Relaxed crystal structures

In2WN4 (Cmcm), relaxed in r2SCAN:
{"group": "Cmcm", "cell": {"a": 6.088, "b": 9.42, "c": 6.713}, "sites": [["In", "4a", 0, 0, 0], ["In", "4c", 0, 0.3375, 0.25], ["W", "4c", 0, 0.6455, 0.25], ["N", "8f", 0, 0.2398, 0.5302], ["N", "8g", 0.245, 0.519, 0.25]]}

In2WN4 (P4122), relaxed in r2SCAN:
{"group": "P4_122", "cell": {"a": 6.413, "c": 8.912}, "sites": [["In", "4a", 0, 0.2612, 0], ["W", "4b", 0.5, 0.2318, 0], ["In", "4c", 0.257, 0.257, 0.375], ["N", "8d", 0.9627, 0.7295, 0.2448], ["N", "8d", 0.5121, 0.2745, 0.2234]]}

In2WN4 (Pnma), relaxed in r2SCAN:
{"group": "Pnma", "cell": {"a": 11.198, "b": 6.584, "c": 5.255}, "sites": [["In", "4a", 0, 0, 0], ["In", "4c", 0.2769, 0.25, 0.9949], ["W", "4c", 0.0943, 0.25, 0.4319], ["N", "4c", 0.0909, 0.25, 0.7925], ["N", "4c", 0.4415, 0.25, 0.223], ["N", "8d", 0.1672, 0.0261, 0.2852]]}

In2WN4 (I-4), relaxed in r2SCAN:
{"group": "I-4", "cell": {"a": 4.791, "c": 10.047}, "sites": [["W", "2a", 0, 0, 0], ["In", "2b", 0, 0, 0.5], ["In", "2c", 0, 0.5, 0.25], ["N", "8g", 0.2038, 0.2456, 0.1065]]}

In2WN4 (I-42d), relaxed in r2SCAN:
{"group": "I-42d", "cell": {"a": 7.659, "c": 7.276}, "sites": [["In", "8d", 0.1448, 0.25, 0.125], ["W", "4b", 0, 0, 0.5], ["N", "16e", 0.2996, 0.4802, 0.1442]]}

In2WN4 (P21/c), relaxed in r2SCAN:
{"group": "P2_1/a", "cell": {"a": 9.204, "b": 5.772, "c": 9.48, "beta": 107.8}, "sites": [["W", "4e", 0.325, 0.0716, 0.255], ["In", "4e", 0.2182, 0.5758, 0.3804], ["In", "4e", 0.4473, 0.5868, 0.1347], ["N", "4e", 0.4935, 0.9229, 0.2262], ["N", "4e", 0.1595, 1.0081, 0.0919], ["N", "4e", 0.2757, 0.9362, 0.4128], ["N", "4e", 0.3635, 0.3882, 0.2838]]}

In2WN4 (Imma), relaxed in r2SCAN:
{"group": "Imma", "cell": {"a": 6.29, "b": 12.831, "c": 9.097}, "sites": [["In", "4a", 0, 0, 0], ["In", "4e", 0, 0.25, 0.9708], ["In", "8g", 0.25, 0.1282, 0.25], ["W", "8h", 0, 0.1194, 0.6226], ["N", "4e", 0, 0.25, 0.2127], ["N", "4e", 0, 0.25, 0.7273], ["N", "8h", 0, 0.9963, 0.2529], ["N", "16j", 0.2584, 0.1215, 0.9948]]}

In2WN4 (Pmma), relaxed in r2SCAN:
{"group": "Pmma", "cell": {"a": 6.222, "b": 3.271, "c": 9.233}, "sites": [["In", "2a", 0, 0, 0], ["W", "2e", 0.25, 0, 0.3763], ["In", "2f", 0.25, 0.5, 0.7306], ["N", "2f", 0.25, 0.5, 0.9662], ["N", "2f", 0.25, 0.5, 0.4845], ["N", "4i", 0.5108, 0, 0.7384]]}

In2WN4 (P31), relaxed in r2SCAN:
{"group": "P3_1", "cell": {"a": 8.752, "c": 10.326}, "sites": [["W", "3a", 0.1571, 0.7734, 0.0833], ["In", "3a", 0.1595, 0.7464, 0.4114], ["In", "3a", 0.1403, 0.7113, 0.7597], ["W", "3a", 0.8432, 0.2345, 0.2474], ["In", "3a", 0.8478, 0.272, 0.5946], ["In", "3a", 0.8554, 0.2587, 0.919], ["N", "3a", 0.3197, 0.0245, 0.073], ["N", "3a", 0.3923, -0.0058, 0.4231], ["N", "3a", 0.3189, 0.0171, 0.7688], ["N", "3a", 0.6908, 0.9927, 0.2469], ["N", "3a", 0.689, 0.9897, 0.608], ["N", "3a", 0.695, 0.9727, 0.9006], ["N", "3a", 0.3033, 0.6801, 0.0839], ["N", "3a", 0.6995, 0.3328, 0.2481]]}

In4W2CON6 (P31), relaxed in r2SCAN:
{"group": "P3_1", "cell": {"a": 8.854, "c": 10.331}, "sites": [["W", "3a", 0.1637, 0.7631, 0.0833], ["In", "3a", 0.1657, 0.7473, 0.4168], ["In", "3a", 0.1664, 0.7637, 0.7624], ["W", "3a", 0.8292, 0.2229, 0.2494], ["In", "3a", 0.8437, 0.254, 0.5804], ["In", "3a", 0.8261, 0.239, 0.9186], ["C", "3a", 0.3187, 0.0157, 0.0668], ["O", "3a", 0.3507, 0.0173, 0.422], ["N", "3a", 0.3269, 0.043, 0.7641], ["N", "3a", 0.6791, 0.9815, 0.2555], ["N", "3a", 0.6626, 0.9802, 0.6056], ["N", "3a", 0.6767, 0.9605, 0.9034], ["N", "3a", 0.3104, 0.6685, 0.0876], ["N", "3a", 0.6861, 0.3204, 0.2546]]}
